Relaxed structures from a DFT study of Ga on Sc's site at the superlattice intrinsic stacking fault on (111) in Al3Sc (Pm-3m)

They can include metastable forms and reference structures, such as a clean host or a free molecule. Learned potentials proposed many of the starting structures, and made any amorphous part.

A guest at one site (Al90GaSc29), relaxed in r2SCAN:
120
Lattice="8.6692 -5.0052 0 0 10.0104 0 -2.8897 -1.6684 23.5511" pbc="T T T"
Sc 5.782 -3.334 1.212
Al 1.446 -0.829 1.211
Al 4.338 -0.83 1.21
Al 7.227 -0.83 1.21
Al 0.003 1.672 1.211
Sc 2.892 1.673 1.211
Al 5.781 1.673 1.209
Al 1.447 4.176 1.21
Al 4.336 4.175 1.209
Al 7.226 4.175 1.207
Sc 0.001 6.679 1.212
Al 2.892 6.678 1.21
Al 7.229 -4.168 3.575
Sc 2.892 -1.664 3.57
Al 5.782 -1.663 3.575
Al 1.449 0.84 3.574
Al 4.337 0.839 3.574
Al 7.226 0.839 3.574
Sc 0.002 3.342 3.57
Al 2.892 3.341 3.574
Sc 5.782 3.341 3.568
Al 1.448 5.843 3.575
Al 4.336 5.843 3.574
Al 0.003 8.349 3.575
Al 4.336 -2.496 5.94
Al 7.231 -2.496 5.939
Sc 0.005 0.006 5.945
Al 2.894 0.002 5.934
Sc 5.782 0.005 5.945
Al 1.445 2.51 5.934
Al 4.342 2.51 5.934
Al 7.225 2.51 5.94
Al 0.003 5.008 5.94
Sc 2.892 5.01 5.945
Al 5.783 5.007 5.94
Al 1.451 7.515 5.939
Sc 5.785 -3.331 8.314
Al 1.46 -0.829 8.291
Al 4.329 -0.83 8.293
Al 7.223 -0.825 8.288
Al 0.009 1.684 8.291
Sc 2.895 1.674 8.313
Al 5.781 1.685 8.29
Al 1.443 4.169 8.293
Al 4.346 4.169 8.29
Al 7.234 4.18 8.289
Sc 0.005 6.68 8.314
Al 2.894 6.673 8.288
Al 7.326 -4.189 10.645
Sc 2.894 -1.715 10.642
Al 5.754 -1.566 10.644
Al 7.129 0.816 10.645
Sc -0.041 3.369 10.642
Sc 5.829 3.369 10.641
Al 1.518 5.771 10.644
Al 4.268 5.771 10.645
Al 0.032 8.444 10.645
Al 1.442 0.836 10.682
Al 4.347 0.833 10.681
Al 2.893 3.353 10.681
Sc 5.78 -3.332 12.95
Sc 0.001 6.677 12.95
Al 2.892 -3.466 12.98
Al -1.326 -0.762 12.98
Al 1.427 -0.769 12.977
Al 4.356 -0.77 12.976
Al 0.045 1.625 12.977
Al 5.74 1.627 12.977
Ga 2.89 1.672 13.007
Al -1.559 4.243 12.98
Al 1.508 4.162 12.976
Al 4.276 4.163 12.977
Al 4.35 -4.177 15.31
Al 0.016 -1.672 15.312
Sc 2.89 -1.705 15.32
Al 5.765 -1.671 15.312
Al -1.443 0.855 15.312
Al 1.468 0.851 15.28
Al 4.313 0.852 15.282
Al 2.891 3.314 15.282
Sc -0.034 3.36 15.32
Sc 5.815 3.361 15.322
Al 1.432 5.834 15.312
Al -1.445 5.86 15.31
Al 5.778 -4.998 17.675
Al 1.444 -2.496 17.677
Al 4.34 -2.496 17.676
Sc -0.003 0.001 17.662
Al 2.891 0.003 17.661
Sc 5.786 0.002 17.661
Al -1.443 2.503 17.677
Al 1.445 2.507 17.661
Al 4.337 2.507 17.661
Al 0.005 5.012 17.676
Sc 2.892 5.015 17.661
Al -1.442 7.507 17.675
Al 2.892 -3.331 20.038
Sc 5.782 -3.332 20.038
Al -1.444 -0.83 20.04
Al 1.448 -0.83 20.033
Al 4.335 -0.83 20.033
Al 0.003 1.674 20.033
Sc 2.893 1.673 20.019
Al 5.782 1.673 20.033
Al -1.442 4.175 20.038
Al 1.446 4.174 20.033
Al 4.337 4.175 20.033
Sc 0.002 6.678 20.038
Al 4.337 -4.167 22.4
Al 0.003 -1.663 22.398
Sc 2.893 -1.665 22.399
Al 5.782 -1.662 22.399
Al -1.442 0.839 22.398
Al 1.449 0.84 22.393
Al 4.336 0.84 22.394
Sc 0.002 3.343 22.399
Al 2.893 3.34 22.394
Sc 5.783 3.342 22.4
Al -1.443 5.844 22.4
Al 1.448 5.844 22.399

A guest at one site (Al90GaSc29), relaxed in r2SCAN:
120
Lattice="8.6692 -5.0052 0 0 10.0104 0 -2.8897 -1.6684 23.5511" pbc="T T T"
Sc 5.781 -3.332 1.213
Al 1.446 -0.829 1.208
Al 4.336 -0.83 1.211
Al 7.226 -0.83 1.212
Al 0.002 1.671 1.208
Sc 2.892 1.673 1.212
Al 5.782 1.671 1.213
Al 1.447 4.175 1.211
Al 4.335 4.177 1.213
Al 7.228 4.176 1.207
Sc 0.002 6.677 1.213
Al 2.892 6.678 1.212
Al 7.228 -4.168 3.572
Sc 2.89 -1.664 3.572
Al 5.781 -1.662 3.573
Al 1.445 0.838 3.57
Al 4.338 0.837 3.573
Al 7.226 0.838 3.573
Sc 0.001 3.34 3.572
Al 2.891 3.343 3.573
Sc 5.782 3.341 3.573
Al 1.449 5.843 3.573
Al 4.335 5.844 3.573
Al 0.002 8.348 3.572
Al 4.333 -2.496 5.938
Al 7.229 -2.497 5.934
Sc 0.002 0.004 5.946
Al 2.891 0.001 5.936
Sc 5.781 0.004 5.947
Al 1.444 2.508 5.936
Al 4.34 2.509 5.935
Al 7.224 2.509 5.936
Al 0.002 5.006 5.938
Sc 2.891 5.009 5.947
Al 5.782 5.007 5.936
Al 1.449 7.514 5.934
Sc 5.784 -3.332 8.297
Al 1.454 -0.832 8.294
Al 4.331 -0.832 8.297
Al 7.234 -0.831 8.295
Al 0.003 1.68 8.294
Sc 2.895 1.675 8.295
Al 5.784 1.68 8.292
Al 1.442 4.172 8.297
Al 4.344 4.174 8.292
Al 7.224 4.174 8.295
Sc 0.003 6.68 8.297
Al 2.894 6.686 8.295
Al 7.299 -4.212 10.631
Al 5.781 -1.572 10.629
Al 1.369 0.794 10.628
Al 4.413 0.798 10.63
Al 7.151 0.799 10.632
Al 2.895 3.427 10.63
Al 1.526 5.797 10.629
Al 4.264 5.799 10.632
Al -0.001 8.432 10.631
Sc 2.892 -1.664 10.667
Sc 0.002 3.341 10.667
Sc 5.783 3.342 10.672
Sc 5.781 -3.297 12.932
Sc 2.86 1.654 12.932
Sc 0.032 6.66 12.932
Al 2.913 -3.424 12.985
Al -1.427 -0.82 13.012
Al 1.357 -0.802 12.984
Al 4.405 -0.767 12.984
Al -0.019 1.581 12.984
Al 5.781 1.657 13.014
Al -1.511 4.24 12.985
Al 1.536 4.203 12.984
Al 4.322 4.183 13.014
Al 4.363 -4.191 15.316
Al -0.034 -1.676 15.318
Sc 2.89 -1.665 15.311
Al 5.78 -1.672 15.318
Al -1.471 0.814 15.318
Al 1.454 0.843 15.315
Al 4.346 0.875 15.317
Sc 0.001 3.34 15.311
Al 2.928 3.332 15.317
Al 1.439 5.847 15.318
Al -1.451 5.879 15.316
Ga 5.789 3.346 15.373
Al 5.784 -5.009 17.651
Al 1.442 -2.49 17.673
Al 4.335 -2.508 17.672
Sc 0.029 0.02 17.669
Al 2.903 0.007 17.673
Sc 5.783 -0.024 17.668
Al -1.438 2.498 17.673
Al 1.455 2.516 17.673
Al 4.347 2.513 17.651
Al -0.008 5.013 17.672
Sc 2.868 5.025 17.668
Al -1.449 7.518 17.651
Al 2.897 -3.334 20.037
Sc 5.783 -3.324 20.042
Al -1.44 -0.828 20.02
Al 1.445 -0.83 20.038
Al 4.338 -0.826 20.038
Al 0.001 1.672 20.038
Sc 2.887 1.67 20.043
Al 5.783 1.671 20.019
Al -1.442 4.18 20.037
Al 1.451 4.174 20.038
Al 4.336 4.177 20.019
Sc 0.01 6.676 20.042
Al 4.338 -4.166 22.4
Al 0.003 -1.663 22.398
Sc 2.894 -1.663 22.399
Al 5.783 -1.66 22.401
Al -1.441 0.839 22.398
Al 1.446 0.838 22.403
Al 4.339 0.839 22.398
Sc 0.004 3.342 22.399
Al 2.893 3.343 22.398
Sc 5.783 3.342 22.378
Al -1.441 5.845 22.4
Al 1.451 5.844 22.401

A guest at one site (Al90GaSc29), relaxed in r2SCAN:
120
Lattice="8.6692 -5.0052 0 0 10.0104 0 -2.8897 -1.6684 23.5511" pbc="T T T"
Sc 5.782 -3.332 1.215
Al 1.448 -0.83 1.212
Al 4.337 -0.83 1.212
Al 7.228 -0.83 1.215
Al 0.002 1.674 1.212
Sc 2.892 1.673 1.198
Al 5.783 1.674 1.212
Al 1.447 4.176 1.212
Al 4.338 4.176 1.212
Al 7.228 4.176 1.215
Sc 0.003 6.678 1.215
Al 2.892 6.68 1.215
Al 7.228 -4.167 3.573
Sc 2.892 -1.664 3.571
Al 5.782 -1.662 3.574
Al 1.447 0.839 3.568
Al 4.338 0.839 3.571
Al 7.226 0.839 3.574
Sc 0.002 3.342 3.571
Al 2.892 3.342 3.571
Sc 5.782 3.342 3.571
Al 1.449 5.843 3.574
Al 4.337 5.843 3.574
Al 0.002 8.348 3.573
Al 4.336 -2.496 5.932
Al 7.229 -2.496 5.93
Sc 0.003 0.005 5.942
Al 2.893 0.002 5.93
Sc 5.781 0.005 5.946
Al 1.446 2.509 5.93
Al 4.339 2.508 5.93
Al 7.226 2.508 5.932
Al 0.003 5.008 5.932
Sc 2.892 5.009 5.946
Al 5.782 5.009 5.932
Al 1.45 7.513 5.93
Sc 5.785 -3.331 8.291
Al 1.454 -0.831 8.286
Al 4.331 -0.833 8.289
Al 7.236 -0.832 8.287
Al 0.004 1.68 8.286
Sc 2.894 1.674 8.289
Al 5.783 1.683 8.286
Al 1.442 4.172 8.289
Al 4.346 4.172 8.286
Al 7.224 4.174 8.289
Sc 0.005 6.681 8.291
Al 2.894 6.688 8.287
Al 7.297 -4.207 10.63
Al 5.781 -1.581 10.629
Al 1.38 0.8 10.629
Al 4.408 0.798 10.628
Al 7.156 0.797 10.63
Al 2.893 3.423 10.628
Al 1.519 5.801 10.629
Al 4.265 5.803 10.63
Al 0.003 8.428 10.63
Sc 2.891 -1.662 10.65
Sc 0.003 3.339 10.65
Sc 5.786 3.344 10.65
Al 2.889 -3.416 12.978
Sc 5.775 -3.33 12.954
Al -1.367 -0.786 12.986
Al 1.371 -0.785 12.985
Al 4.405 -0.786 12.976
Al 0.003 1.585 12.985
Al 5.785 1.589 12.977
Sc 2.898 1.676 12.953
Al -1.517 4.214 12.978
Al 1.519 4.213 12.976
Al 4.266 4.22 12.977
Sc 0.001 6.671 12.954
Al 4.351 -4.174 15.323
Sc 2.914 -1.68 15.302
Al 5.794 -1.676 15.326
Al 4.318 0.829 15.325
Al 2.875 3.33 15.325
Sc 5.754 3.325 15.301
Sc -0.001 3.368 15.302
Al -1.442 5.86 15.323
Al 1.443 5.861 15.326
Al -0.001 -1.64 15.356
Al -1.423 0.824 15.356
Al 1.425 0.826 15.35
Al 5.822 -5 17.678
Al 1.427 -2.463 17.68
Al 4.338 -2.499 17.681
Ga 0.003 0.005 17.68
Al 2.851 0.004 17.68
Sc 5.782 0.004 17.668
Al -1.422 2.472 17.68
Al 1.426 2.472 17.68
Al 4.335 2.506 17.681
Al 0.002 5.011 17.681
Sc 2.892 5.01 17.668
Al -1.422 7.547 17.678
Al 2.881 -3.333 20.038
Al -1.426 -0.82 20.01
Al 1.432 -0.818 20.012
Al 4.333 -0.818 20.039
Al 0.005 1.654 20.012
Al 5.794 1.672 20.038
Al -1.449 4.166 20.038
Al 1.455 4.167 20.039
Al 4.342 4.187 20.038
Sc 5.756 -3.317 20.054
Sc 2.921 1.69 20.054
Sc 0.003 6.648 20.054
Al 4.338 -4.168 22.405
Al 0.004 -1.667 22.391
Sc 2.899 -1.666 22.405
Al 5.785 -1.662 22.404
Al -1.445 0.842 22.391
Al 1.453 0.842 22.393
Al 4.338 0.837 22.405
Sc 0.004 3.349 22.405
Al 2.892 3.343 22.405
Sc 5.778 3.339 22.405
Al -1.444 5.846 22.405
Al 1.45 5.846 22.404

A guest at one site (Al90GaSc29), relaxed in r2SCAN:
120
Lattice="8.6692 -5.0052 0 0 10.0104 0 -2.8897 -1.6684 23.5511" pbc="T T T"
Sc 5.783 -3.324 1.217
Al 1.448 -0.83 1.215
Al 4.336 -0.827 1.212
Al 7.231 -0.827 1.214
Al 0.003 1.674 1.215
Sc 2.89 1.672 1.216
Al 5.784 1.667 1.2
Al 1.449 4.173 1.212
Al 4.333 4.181 1.2
Al 7.234 4.18 1.2
Sc 0.01 6.675 1.217
Al 2.896 6.68 1.214
Al 7.231 -4.167 3.573
Sc 2.895 -1.663 3.572
Al 5.783 -1.659 3.577
Al 1.451 0.841 3.577
Al 4.341 0.836 3.573
Al 7.226 0.838 3.573
Sc 0.005 3.343 3.572
Al 2.892 3.346 3.573
Sc 5.782 3.342 3.552
Al 1.452 5.843 3.577
Al 4.335 5.844 3.573
Al 0.004 8.351 3.573
Al 4.336 -2.496 5.935
Al 7.23 -2.497 5.934
Sc 0.003 0.005 5.949
Al 2.893 0.003 5.934
Sc 5.782 0.005 5.948
Al 1.446 2.509 5.934
Al 4.34 2.509 5.927
Al 7.224 2.51 5.93
Al 0.003 5.009 5.935
Sc 2.892 5.01 5.948
Al 5.783 5.006 5.93
Al 1.45 7.515 5.934
Sc 5.785 -3.332 8.295
Al 1.458 -0.833 8.288
Al 4.331 -0.834 8.289
Al 7.236 -0.832 8.288
Al 0.005 1.684 8.288
Sc 2.895 1.675 8.295
Al 5.784 1.682 8.287
Al 1.441 4.172 8.289
Al 4.346 4.173 8.287
Al 7.22 4.172 8.289
Sc 0.004 6.68 8.295
Al 2.895 6.687 8.288
Al 7.301 -4.208 10.631
Al 5.78 -1.579 10.632
Al 1.382 0.801 10.638
Al 4.403 0.801 10.636
Al 7.155 0.8 10.632
Sc 5.785 3.343 10.649
Al 2.892 3.418 10.636
Al 1.52 5.8 10.632
Al 4.267 5.801 10.632
Al 0.004 8.431 10.631
Sc 2.894 -1.666 10.651
Sc 0.002 3.344 10.651
Al 2.892 -3.418 12.977
Sc 5.78 -3.333 12.956
Al -1.374 -0.79 12.975
Al 1.376 -0.789 12.979
Al 4.406 -0.789 12.978
Al 0.002 1.591 12.979
Al 5.781 1.592 12.98
Sc 2.891 1.672 12.982
Al -1.517 4.219 12.977
Al 1.517 4.215 12.978
Al 4.267 4.215 12.98
Sc 0.001 6.677 12.956
Al 4.343 -4.165 15.319
Al 0.001 -1.676 15.321
Sc 2.888 -1.675 15.311
Al 5.776 -1.675 15.321
Al -1.454 0.844 15.321
Al 1.448 0.84 15.333
Al 4.332 0.837 15.337
Sc -0.009 3.344 15.311
Al 2.889 3.338 15.337
Sc 5.785 3.343 15.313
Al -1.438 5.849 15.319
Al 1.435 5.845 15.321
Al 5.767 -4.998 17.679
Al 1.437 -2.49 17.68
Al 4.344 -2.489 17.68
Sc -0.027 -0.013 17.653
Al 2.89 0.022 17.705
Sc 5.808 -0.013 17.655
Al -1.441 2.495 17.68
Al 1.461 2.497 17.705
Al 4.317 2.496 17.708
Al 0.013 5.011 17.68
Sc 2.89 5.041 17.655
Al -1.448 7.498 17.679
Al 2.893 -3.334 20.038
Sc 5.782 -3.332 20.043
Al -1.442 -0.829 20.038
Al 1.467 -0.795 20.036
Al 4.32 -0.795 20.039
Al 0.043 1.673 20.036
Ga 2.887 1.67 20.021
Al 5.742 1.669 20.038
Al 1.468 4.144 20.039
Al 4.314 4.143 20.038
Al -1.443 4.177 20.038
Sc 0.003 6.679 20.043
Al 4.345 -4.176 22.401
Al 0.017 -1.662 22.4
Sc 2.894 -1.694 22.41
Al 5.771 -1.661 22.4
Al -1.434 0.85 22.4
Al 1.468 0.851 22.365
Al 4.322 0.851 22.367
Al 2.895 3.322 22.367
Sc -0.023 3.358 22.41
Sc 5.812 3.359 22.411
Al 1.444 5.834 22.4
Al -1.447 5.855 22.401

A guest at one site (Al90GaSc29), relaxed in r2SCAN:
120
Lattice="8.6692 -5.0052 0 0 10.0104 0 -2.8897 -1.6684 23.5511" pbc="T T T"
Sc 5.757 -3.316 1.222
Al 1.433 -0.82 1.182
Al 4.333 -0.819 1.209
Al 7.222 -0.839 1.21
Al 0.004 1.656 1.182
Sc 2.92 1.689 1.224
Al 5.795 1.673 1.211
Al 1.454 4.167 1.209
Al 4.344 4.187 1.211
Al 7.246 4.187 1.18
Sc 0.004 6.648 1.222
Al 2.882 6.679 1.21
Al 7.226 -4.163 3.562
Sc 2.899 -1.666 3.574
Al 5.787 -1.659 3.575
Al 1.451 0.841 3.562
Al 4.341 0.836 3.576
Al 7.225 0.841 3.574
Sc 0.004 3.349 3.574
Al 2.892 3.346 3.576
Sc 5.78 3.34 3.573
Al 1.453 5.846 3.575
Al 4.338 5.841 3.574
Al 0.005 8.345 3.562
Al 4.339 -2.497 5.936
Al 7.229 -2.496 5.934
Sc 0.003 0.005 5.93
Al 2.895 0.005 5.934
Sc 5.785 0.006 5.948
Al 1.449 2.509 5.934
Al 4.344 2.511 5.935
Al 7.227 2.508 5.933
Al 0.004 5.011 5.936
Sc 2.895 5.011 5.948
Al 5.783 5.009 5.933
Al 1.45 7.513 5.934
Sc 5.785 -3.331 8.295
Al 1.455 -0.831 8.285
Al 4.331 -0.832 8.291
Al 7.236 -0.832 8.289
Al 0.005 1.68 8.285
Sc 2.895 1.675 8.297
Al 5.785 1.684 8.287
Al 1.442 4.172 8.291
Al 4.348 4.173 8.287
Al 7.221 4.172 8.285
Sc 0.005 6.68 8.295
Al 2.895 6.688 8.289
Al 7.297 -4.209 10.629
Al 5.783 -1.581 10.631
Al 1.374 0.797 10.631
Al 4.41 0.798 10.63
Al 7.157 0.799 10.631
Al 2.894 3.425 10.63
Al 1.519 5.804 10.631
Al 4.268 5.804 10.631
Al 0.001 8.429 10.629
Sc 2.892 -1.663 10.654
Sc 0.003 3.341 10.654
Sc 5.783 3.342 10.652
Al 2.894 -3.417 12.979
Sc 5.781 -3.33 12.956
Al -1.378 -0.792 12.982
Al 1.372 -0.789 12.98
Al 4.408 -0.786 12.978
Al 0 1.588 12.98
Al 5.782 1.597 12.983
Sc 2.89 1.672 12.955
Al -1.515 4.22 12.979
Al 1.521 4.215 12.978
Al 4.271 4.214 12.983
Sc 0.004 6.676 12.956
Al 4.345 -4.163 15.32
Al 0 -1.676 15.323
Sc 2.888 -1.666 15.313
Al 5.779 -1.674 15.319
Al -1.454 0.842 15.323
Al 1.451 0.841 15.317
Al 4.327 0.842 15.323
Sc -0.002 3.339 15.313
Al 2.89 3.331 15.323
Sc 5.779 3.34 15.342
Al -1.435 5.849 15.32
Al 1.437 5.847 15.319
Al 5.78 -4.993 17.691
Al 1.442 -2.498 17.675
Al 4.335 -2.502 17.675
Sc 0.006 0.007 17.66
Al 2.893 0.003 17.674
Sc 5.78 -0.003 17.66
Al -1.445 2.503 17.675
Al 1.447 2.509 17.674
Al 4.331 2.504 17.691
Al -0.002 5.01 17.675
Sc 2.885 5.012 17.66
Al -1.437 7.507 17.691
Al 2.904 -3.336 20.039
Sc 5.78 -3.299 20.031
Al 1.437 -0.841 20.038
Al 4.331 -0.818 20.039
Al -0.012 1.67 20.038
Sc 2.862 1.656 20.029
Al -1.439 4.188 20.039
Al 1.454 4.165 20.039
Sc 0.03 6.661 20.031
Al -1.463 -0.842 20.072
Al 5.78 1.693 20.069
Al 4.353 4.165 20.069
Al 4.358 -4.199 22.401
Al -0.037 -1.667 22.402
Sc 2.893 -1.663 22.399
Al 5.782 -1.663 22.4
Al -1.465 0.806 22.402
Al 1.448 0.839 22.401
Al 4.36 0.873 22.397
Sc 0.003 3.342 22.399
Al 2.933 3.344 22.397
Ga 5.781 3.341 22.408
Al 1.448 5.844 22.4
Al -1.46 5.878 22.401
